Relaxed structures from a DFT study of Si on Co's site at the prismatic ⟨a⟩ edge dislocation in Co (P63/mmc)

They can include metastable forms and reference structures, such as a clean host or a free molecule. Learned potentials proposed many of the starting structures, and made any amorphous part.

The defect in the dipole's cell (Co647Si, net moment 1069.5 μB), relaxed in RPBE with the first 418 atoms held:
648
Lattice="34.2018 0 0 1.196 26.1624 0 0 0 8.156" pbc="T T T"
Co 30.947 1.248 0.001
Co 17.907 1.325 0.001
Co 15.282 1.448 0.001
Co 33.582 1.363 0.001
Co 2.027 1.491 0.001
Co 4.681 1.609 0.001
Co 12.645 1.569 0.001
Co 7.336 1.68 0.001
Co 10.004 1.654 0.001
Co 21.863 3.33 0.001
Co 24.433 3.286 0.001
Co 27.003 3.29 0.001
Co 29.584 3.343 0.001
Co 19.279 3.416 0.001
Co 32.184 3.433 0.001
Co 0.604 3.548 0.001
Co 16.681 3.523 0.001
Co 14.055 3.643 0.001
Co 3.256 3.677 0.001
Co 5.948 3.788 0.001
Co 8.689 3.794 0.001
Co 11.393 3.764 0.001
Co 20.625 5.539 0.001
Co 23.17 5.476 0.001
Co 25.712 5.454 0
Co 28.258 5.478 0
Co 30.814 5.542 0
Co 18.069 5.632 0.001
Co 33.387 5.639 0
Co 15.489 5.74 0.001
Co 1.791 5.756 0
Co 4.462 5.893 0
Co 12.86 5.859 0.001
Co 7.307 5.96 0.001
Co 10.089 5.976 0.001
Co 24.451 7.643 0
Co 26.961 7.641 0
Co 21.945 7.691 0.001
Co 29.471 7.686 0
Co 19.448 7.778 0.001
Co 31.973 7.774 0
Co 16.964 7.889 0.001
Co 34.456 7.896 0.001
Co 14.511 8.026 0.001
Co 2.693 8.055 0.001
Co 12.108 8.194 0.001
Co 5.075 8.252 0.001
Co 7.418 8.374 0.002
Co 9.756 8.363 0.001
Co 33.101 10.05 0.001
Co 18.301 10.056 0.001
Co 1.332 10.203 0.001
Co 15.864 10.191 0.001
Co 13.442 10.341 0.001
Co 3.75 10.373 0.001
Co 6.172 10.517 0.001
Co 11.025 10.488 0.001
Co 8.597 10.565 0.001
Co 17.148 12.363 0.001
Co 34.24 12.359 0.001
Co 2.466 12.515 0.001
Co 14.72 12.501 0.001
Co 4.905 12.645 0.001
Co 12.286 12.629 0.001
Co 7.365 12.718 0.001
Co 9.833 12.71 0.001
Co 1.202 14.665 0.001
Co 15.973 14.668 0.001
Co 3.648 14.791 0.001
Co 13.531 14.785 0.001
Co 6.114 14.875 0.001
Co 8.594 14.902 0.001
Co 11.071 14.87 0.001
Co 2.369 16.935 0.001
Co 14.794 16.94 0.001
Co 4.845 17.024 0.001
Co 12.322 17.026 0.001
Co 7.337 17.072 0.001
Co 9.833 17.072 0.001
Co 3.535 19.158 0.001
Co 6.054 19.223 0.001
Co 8.577 19.248 0.001
Co 11.097 19.229 0.001
Co 13.61 19.169 0.001
Co 2.163 21.256 0.001
Co 4.732 21.344 0.001
Co 14.95 21.284 0.001
Co 7.291 21.399 0.001
Co 9.845 21.406 0.001
Co 12.396 21.365 0.001
Co 34.966 23.315 0.001
Co 3.377 23.429 0.001
Co 16.319 23.366 0.001
Co 5.975 23.517 0.001
Co 11.141 23.542 0.001
Co 13.726 23.47 0.001
Co 8.561 23.56 0.001
Co 17.711 25.425 0.001
Co 33.546 25.354 0.001
Co 1.986 25.481 0.001
Co 15.089 25.548 0.001
Co 4.62 25.599 0.001
Co 12.473 25.646 0.001
Co 7.243 25.683 0.001
Co 9.857 25.705 0.001
Co 16.566 0.744 2.04
Co 32.291 0.679 2.04
Co 0.731 0.806 2.04
Co 3.376 0.924 2.04
Co 13.939 0.867 2.04
Co 6.025 1.021 2.04
Co 8.662 1.047 2.04
Co 11.309 0.97 2.04
Co 23.138 2.623 2.04
Co 25.718 2.604 2.04
Co 28.304 2.644 2.04
Co 20.552 2.698 2.04
Co 30.901 2.732 2.04
Co 17.96 2.802 2.04
Co 33.513 2.845 2.04
Co 15.352 2.922 2.04
Co 1.942 2.969 2.04
Co 12.724 3.042 2.04
Co 4.597 3.087 2.04
Co 10.064 3.137 2.04
Co 7.308 3.195 2.04
Co 21.884 4.802 2.04
Co 24.435 4.759 2.039
Co 26.988 4.764 2.04
Co 29.547 4.817 2.04
Co 19.329 4.884 2.04
Co 32.116 4.905 2.04
Co 0.498 5.011 2.04
Co 16.766 4.986 2.04
Co 3.113 5.12 2.04
Co 14.178 5.092 2.04
Co 5.794 5.2 2.04
Co 8.76 5.176 2.04
Co 11.54 5.184 2.04
Co 23.183 6.936 2.039
Co 25.704 6.915 2.039
Co 28.227 6.94 2.039
Co 20.671 6.998 2.04
Co 30.746 7.003 2.039
Co 18.172 7.089 2.04
Co 33.251 7.098 2.04
Co 1.523 7.213 2.04
Co 15.695 7.195 2.04
Co 3.937 7.349 2.04
Co 13.263 7.314 2.04
Co 10.896 7.438 2.04
Co 6.281 7.463 2.041
Co 8.582 7.479 2.041
Co 21.96 9.141 2.04
Co 29.437 9.137 2.039
Co 19.489 9.227 2.04
Co 31.914 9.225 2.04
Co 17.037 9.339 2.04
Co 34.367 9.346 2.04
Co 2.593 9.495 2.04
Co 14.605 9.47 2.04
Co 12.192 9.616 2.04
Co 5.001 9.655 2.04
Co 9.791 9.741 2.04
Co 7.399 9.761 2.041
Co 18.31 11.501 2.04
Co 33.081 11.494 2.04
Co 1.31 11.644 2.04
Co 15.879 11.634 2.04
Co 3.734 11.798 2.04
Co 13.454 11.774 2.04
Co 6.161 11.919 2.04
Co 11.028 11.897 2.04
Co 8.596 11.958 2.04
Co 14.705 13.942 2.04
Co 2.472 13.952 2.04
Co 4.911 14.076 2.04
Co 7.362 14.142 2.04
Co 9.819 14.136 2.04
Co 12.267 14.062 2.04
Co 3.635 16.233 2.04
Co 13.528 16.227 2.04
Co 6.105 16.314 2.04
Co 8.584 16.34 2.04
Co 11.061 16.309 2.04
Co 2.308 18.386 2.04
Co 14.834 18.39 2.04
Co 4.811 18.475 2.04
Co 7.321 18.523 2.04
Co 9.83 18.522 2.04
Co 12.336 18.475 2.04
Co 3.465 20.619 2.04
Co 13.654 20.628 2.04
Co 6.022 20.685 2.04
Co 8.568 20.71 2.04
Co 11.11 20.689 2.04
Co 2.094 22.727 2.04
Co 4.695 22.818 2.04
Co 12.416 22.836 2.04
Co 14.999 22.752 2.04
Co 7.276 22.873 2.04
Co 9.846 22.879 2.04
Co 16.37 24.843 2.04
Co 34.897 24.797 2.04
Co 3.33 24.912 2.04
Co 5.953 25.005 2.04
Co 8.555 25.049 2.04
Co 11.148 25.03 2.04
Co 13.756 24.95 2.04
Co 30.947 1.248 4.079
Co 17.907 1.325 4.079
Co 15.282 1.448 4.079
Co 33.582 1.363 4.079
Co 2.027 1.491 4.079
Co 4.681 1.609 4.079
Co 12.645 1.569 4.079
Co 7.336 1.68 4.079
Co 10.004 1.654 4.079
Co 21.863 3.33 4.079
Co 24.433 3.286 4.079
Co 27.003 3.29 4.079
Co 29.584 3.343 4.079
Co 19.279 3.416 4.079
Co 32.184 3.433 4.079
Co 0.604 3.548 4.078
Co 16.681 3.523 4.079
Co 14.055 3.643 4.079
Co 3.256 3.677 4.079
Co 5.948 3.788 4.079
Co 8.689 3.794 4.079
Co 11.393 3.764 4.079
Co 20.625 5.539 4.079
Co 23.17 5.476 4.079
Co 25.712 5.454 4.078
Co 28.258 5.478 4.078
Co 30.814 5.542 4.078
Co 18.069 5.632 4.079
Co 33.387 5.639 4.078
Co 15.489 5.74 4.079
Co 1.791 5.756 4.078
Co 4.462 5.893 4.078
Co 12.86 5.859 4.079
Co 7.307 5.96 4.079
Co 10.089 5.976 4.079
Co 24.451 7.643 4.078
Co 26.961 7.641 4.078
Co 21.945 7.691 4.079
Co 29.471 7.686 4.078
Co 19.448 7.778 4.079
Co 31.973 7.774 4.078
Co 16.964 7.889 4.079
Co 34.456 7.897 4.079
Co 14.511 8.026 4.079
Co 2.693 8.055 4.079
Co 12.108 8.194 4.079
Co 5.075 8.252 4.079
Co 7.418 8.374 4.08
Co 9.756 8.363 4.079
Co 33.101 10.05 4.079
Co 18.301 10.056 4.079
Co 1.332 10.203 4.079
Co 15.864 10.191 4.079
Co 13.442 10.341 4.079
Co 3.75 10.373 4.079
Co 6.172 10.517 4.079
Co 11.025 10.488 4.079
Co 8.597 10.565 4.079
Co 17.148 12.363 4.079
Co 34.24 12.359 4.079
Co 2.466 12.515 4.079
Co 14.72 12.501 4.079
Co 4.905 12.645 4.079
Co 12.286 12.629 4.079
Co 7.365 12.718 4.079
Co 9.833 12.71 4.079
Co 1.202 14.665 4.079
Co 15.973 14.668 4.079
Co 3.648 14.791 4.079
Co 13.531 14.785 4.079
Co 6.114 14.875 4.079
Co 8.594 14.902 4.079
Co 11.071 14.87 4.079
Co 2.369 16.935 4.079
Co 14.794 16.94 4.079
Co 4.845 17.024 4.079
Co 12.322 17.026 4.079
Co 7.337 17.072 4.079
Co 9.833 17.072 4.079
Co 3.535 19.158 4.079
Co 6.054 19.223 4.079
Co 8.577 19.248 4.079
Co 11.097 19.229 4.079
Co 13.61 19.169 4.079
Co 2.163 21.256 4.079
Co 4.732 21.344 4.079
Co 14.95 21.284 4.079
Co 7.291 21.399 4.079
Co 9.845 21.406 4.079
Co 12.396 21.365 4.079
Co 34.966 23.315 4.079
Co 3.377 23.429 4.079
Co 16.319 23.366 4.079
Co 5.975 23.517 4.079
Co 11.141 23.542 4.079
Co 13.726 23.47 4.079
Co 8.561 23.56 4.079
Co 17.711 25.425 4.079
Co 33.546 25.354 4.079
Co 1.986 25.481 4.079
Co 15.089 25.548 4.079
Co 4.62 25.599 4.079
Co 12.473 25.646 4.079
Co 7.243 25.683 4.079
Co 9.857 25.705 4.079
Co 16.566 0.744 6.118
Co 32.291 0.679 6.118
Co 0.731 0.806 6.118
Co 3.376 0.924 6.118
Co 13.939 0.867 6.118
Co 6.025 1.021 6.118
Co 8.662 1.047 6.118
Co 11.309 0.97 6.118
Co 23.138 2.623 6.118
Co 25.718 2.604 6.118
Co 28.304 2.644 6.118
Co 20.552 2.698 6.118
Co 30.901 2.732 6.118
Co 17.96 2.802 6.118
Co 33.513 2.845 6.118
Co 15.352 2.922 6.118
Co 1.942 2.969 6.118
Co 12.724 3.042 6.118
Co 4.597 3.087 6.118
Co 10.064 3.137 6.118
Co 7.308 3.195 6.118
Co 21.884 4.802 6.118
Co 24.435 4.759 6.117
Co 26.988 4.764 6.118
Co 29.547 4.817 6.118
Co 19.329 4.884 6.118
Co 32.116 4.905 6.118
Co 0.498 5.011 6.118
Co 16.766 4.986 6.118
Co 3.113 5.12 6.118
Co 14.178 5.092 6.118
Co 5.794 5.2 6.118
Co 8.76 5.176 6.118
Co 11.54 5.184 6.118
Co 23.183 6.936 6.117
Co 25.704 6.915 6.117
Co 28.227 6.94 6.117
Co 20.671 6.998 6.118
Co 30.746 7.003 6.117
Co 18.172 7.089 6.118
Co 33.251 7.098 6.118
Co 1.523 7.213 6.118
Co 15.695 7.195 6.118
Co 3.937 7.349 6.118
Co 13.263 7.314 6.118
Co 10.896 7.438 6.118
Co 6.281 7.463 6.119
Co 8.582 7.479 6.119
Co 21.96 9.141 6.118
Co 29.437 9.137 6.117
Co 19.489 9.227 6.118
Co 31.914 9.225 6.118
Co 17.037 9.339 6.118
Co 34.367 9.346 6.118
Co 2.593 9.495 6.118
Co 14.605 9.47 6.118
Co 12.192 9.616 6.118
Co 5.001 9.655 6.118
Co 9.791 9.741 6.118
Co 7.399 9.761 6.119
Co 18.31 11.501 6.118
Co 33.081 11.494 6.118
Co 1.31 11.644 6.118
Co 15.879 11.634 6.118
Co 3.734 11.798 6.118
Co 13.454 11.774 6.118
Co 6.161 11.919 6.118
Co 11.028 11.897 6.118
Co 8.596 11.958 6.118
Co 14.705 13.942 6.118
Co 2.472 13.952 6.118
Co 4.911 14.076 6.118
Co 7.362 14.142 6.118
Co 9.819 14.136 6.118
Co 12.267 14.062 6.118
Co 3.635 16.233 6.118
Co 13.528 16.227 6.118
Co 6.105 16.314 6.118
Co 8.584 16.34 6.118
Co 11.061 16.309 6.118
Co 2.308 18.386 6.118
Co 14.834 18.39 6.118
Co 4.811 18.475 6.118
Co 7.321 18.523 6.118
Co 9.83 18.522 6.118
Co 12.336 18.475 6.118
Co 3.465 20.619 6.118
Co 13.654 20.628 6.118
Co 6.022 20.685 6.118
Co 8.568 20.71 6.118
Co 11.11 20.689 6.118
Co 2.094 22.727 6.118
Co 4.695 22.818 6.118
Co 12.416 22.836 6.118
Co 14.999 22.752 6.118
Co 7.276 22.873 6.118
Co 9.846 22.879 6.118
Co 16.37 24.843 6.118
Co 34.897 24.797 6.118
Co 3.33 24.912 6.118
Co 5.953 25.005 6.118
Co 8.555 25.049 6.118
Co 11.148 25.03 6.118
Co 13.756 24.95 6.118
Co 23.132 1.131 0.001
Co 25.721 1.11 0.001
Co 20.525 1.214 0.001
Co 28.319 1.151 0.001
Co 25.698 9.823 0
Co 28.178 9.847 0
Co 20.754 9.943 0.001
Co 23.221 9.857 0.001
Co 30.648 9.928 0
Co 24.462 12.027 0
Co 26.922 12.018 0
Co 22.014 12.107 0.001
Co 29.373 12.084 0
Co 19.578 12.232 0.001
Co 31.811 12.209 0.001
Co 25.688 14.191 0
Co 28.122 14.245 0
Co 23.256 14.276 0
Co 20.833 14.406 0.001
Co 30.548 14.367 0.001
Co 18.406 14.539 0.001
Co 32.973 14.518 0.001
Co 24.49 16.394 0
Co 26.895 16.374 0.001
Co 29.279 16.52 0.001
Co 22.102 16.576 0.001
Co 19.685 16.708 0.001
Co 31.689 16.67 0.001
Co 17.25 16.831 0.001
Co 34.116 16.815 0.001
Co 27.956 18.738 0
Co 23.464 18.762 0.001
Co 30.323 18.811 0.001
Co 21.059 18.864 0.001
Co 32.753 18.948 0.001
Co 18.598 18.974 0.001
Co 1.029 19.063 0.001
Co 16.113 19.079 0.001
Co 25.497 20.823 0.002
Co 22.727 20.988 0.001
Co 28.502 20.976 0.001
Co 31.171 21.039 0.001
Co 20.09 21.076 0.001
Co 33.782 21.149 0.001
Co 17.51 21.182 0.001
Co 26.941 22.919 0.001
Co 24.232 22.985 0.001
Co 21.546 23.128 0.001
Co 29.682 23.079 0.001
Co 18.92 23.249 0.001
Co 32.336 23.193 0.001
Co 25.615 25.102 0.001
Co 28.237 25.123 0.001
Co 22.977 25.181 0.001
Co 30.899 25.238 0.001
Co 20.336 25.303 0.001
Co 21.808 0.516 2.038
Co 24.421 0.452 2.039
Co 27.029 0.47 2.039
Co 19.189 0.624 2.039
Co 29.655 0.562 2.04
Co 24.447 9.093 2.039
Co 26.944 9.091 2.039
Co 23.21 11.297 2.039
Co 25.688 11.262 2.039
Co 28.169 11.287 2.039
Co 20.752 11.385 2.04
Co 30.635 11.369 2.04
Co 26.919 13.443 2.041
Co 21.998 13.544 2.038
Co 24.448 13.456 2.041
Co 29.378 13.516 2.038
Co 31.817 13.647 2.04
Co 19.566 13.673 2.04
Co 17.138 13.808 2.04
Co 34.245 13.801 2.04
Co 25.689 15.59 2.039
Co 28.114 15.643 2.044
Co 23.262 15.688 2.044
Co 20.849 15.84 2.039
Co 30.532 15.79 2.039
Co 18.425 15.983 2.039
Co 32.95 15.958 2.04
Co 1.182 16.109 2.04
Co 15.984 16.114 2.039
Co 29.207 17.914 2.029
Co 22.193 17.996 2.03
Co 31.586 18.107 2.038
Co 19.785 18.152 2.038
Co 17.323 18.28 2.039
Co 34.026 18.264 2.04
Co 21.394 20.319 2.039
Co 29.825 20.268 2.038
Co 18.781 20.43 2.039
Co 32.49 20.405 2.04
Co 16.207 20.535 2.04
Co 35.094 20.521 2.04
Co 25.569 22.338 2.023
Co 22.863 22.417 2.043
Co 28.333 22.374 2.044
Co 20.21 22.532 2.04
Co 31.025 22.486 2.04
Co 17.594 22.646 2.04
Co 33.674 22.613 2.04
Co 24.274 24.503 2.036
Co 26.931 24.463 2.04
Co 21.626 24.605 2.039
Co 29.594 24.552 2.04
Co 18.992 24.725 2.039
Co 32.25 24.672 2.04
Co 24.55 17.814 2.054
Co 26.866 17.787 2.054
Co 24.1 20.212 2.068
Co 26.98 20.223 2.084
Co 23.132 1.135 4.079
Co 25.722 1.112 4.079
Co 20.523 1.218 4.079
Co 28.319 1.151 4.079
Co 25.698 9.825 4.078
Co 28.177 9.848 4.078
Co 20.754 9.943 4.079
Co 23.221 9.858 4.079
Co 30.647 9.928 4.078
Co 24.464 12.031 4.079
Co 26.92 12.021 4.078
Co 22.016 12.109 4.079
Co 29.373 12.085 4.078
Co 19.578 12.231 4.079
Co 31.811 12.208 4.079
Co 25.688 14.208 4.079
Co 28.124 14.243 4.079
Co 23.255 14.276 4.078
Co 20.831 14.404 4.079
Co 30.551 14.364 4.079
Co 18.405 14.538 4.079
Co 32.974 14.517 4.079
Co 24.496 16.434 4.078
Co 26.89 16.403 4.079
Co 29.288 16.508 4.079
Co 22.093 16.567 4.079
Co 19.681 16.704 4.079
Co 31.694 16.666 4.079
Co 17.248 16.83 4.079
Co 34.119 16.814 4.079
Co 23.402 18.735 4.079
Co 25.72 18.694 4.078
Co 28.017 18.693 4.079
Co 30.349 18.813 4.079
Co 21.032 18.862 4.079
Co 32.761 18.947 4.079
Co 18.591 18.974 4.079
Co 1.031 19.062 4.079
Co 16.111 19.079 4.079
Co 22.708 20.991 4.079
Co 25.437 20.976 4.079
Co 28.501 20.96 4.079
Co 31.171 21.042 4.079
Co 20.087 21.08 4.079
Co 33.783 21.15 4.079
Co 17.509 21.183 4.079
Co 26.943 22.934 4.079
Co 24.199 23.037 4.079
Co 21.539 23.136 4.079
Co 29.683 23.075 4.079
Co 32.337 23.193 4.079
Co 18.918 23.251 4.079
Co 25.614 25.111 4.079
Co 28.239 25.127 4.079
Co 22.967 25.199 4.079
Co 30.899 25.237 4.079
Co 20.334 25.307 4.079
Co 21.808 0.516 6.119
Co 24.421 0.452 6.119
Co 27.029 0.47 6.119
Co 19.189 0.624 6.118
Co 29.655 0.562 6.118
Co 24.447 9.093 6.117
Co 26.944 9.091 6.117
Co 23.21 11.297 6.118
Co 25.688 11.262 6.117
Co 28.169 11.287 6.117
Co 20.752 11.385 6.118
Co 30.636 11.369 6.117
Co 26.919 13.442 6.116
Co 21.998 13.544 6.119
Co 24.448 13.455 6.116
Co 29.378 13.516 6.119
Co 31.817 13.647 6.118
Co 19.566 13.673 6.118
Co 17.138 13.808 6.118
Co 34.245 13.801 6.118
Co 25.689 15.59 6.118
Co 28.114 15.643 6.114
Co 23.262 15.688 6.112
Co 20.849 15.84 6.118
Co 30.532 15.79 6.118
Co 18.425 15.983 6.118
Co 32.95 15.958 6.118
Co 1.182 16.109 6.119
Co 15.984 16.114 6.118
Co 24.549 17.814 6.101
Co 26.866 17.787 6.103
Co 29.207 17.914 6.129
Co 22.193 17.996 6.127
Co 31.586 18.107 6.12
Co 19.785 18.152 6.12
Co 17.323 18.28 6.118
Co 34.026 18.264 6.119
Co 24.099 20.212 6.09
Co 26.981 20.223 6.073
Co 21.394 20.319 6.119
Co 29.825 20.268 6.121
Co 18.781 20.43 6.118
Co 32.49 20.405 6.118
Co 16.207 20.535 6.118
Co 35.094 20.521 6.118
Co 25.569 22.337 6.135
Co 22.863 22.417 6.114
Co 28.333 22.374 6.114
Co 20.21 22.532 6.118
Co 31.025 22.486 6.119
Co 17.593 22.646 6.118
Co 33.674 22.613 6.119
Co 24.274 24.503 6.122
Co 26.931 24.463 6.119
Co 21.626 24.605 6.119
Co 29.594 24.553 6.118
Co 18.992 24.725 6.118
Co 32.25 24.672 6.118
Si 25.713 18.515 8.154
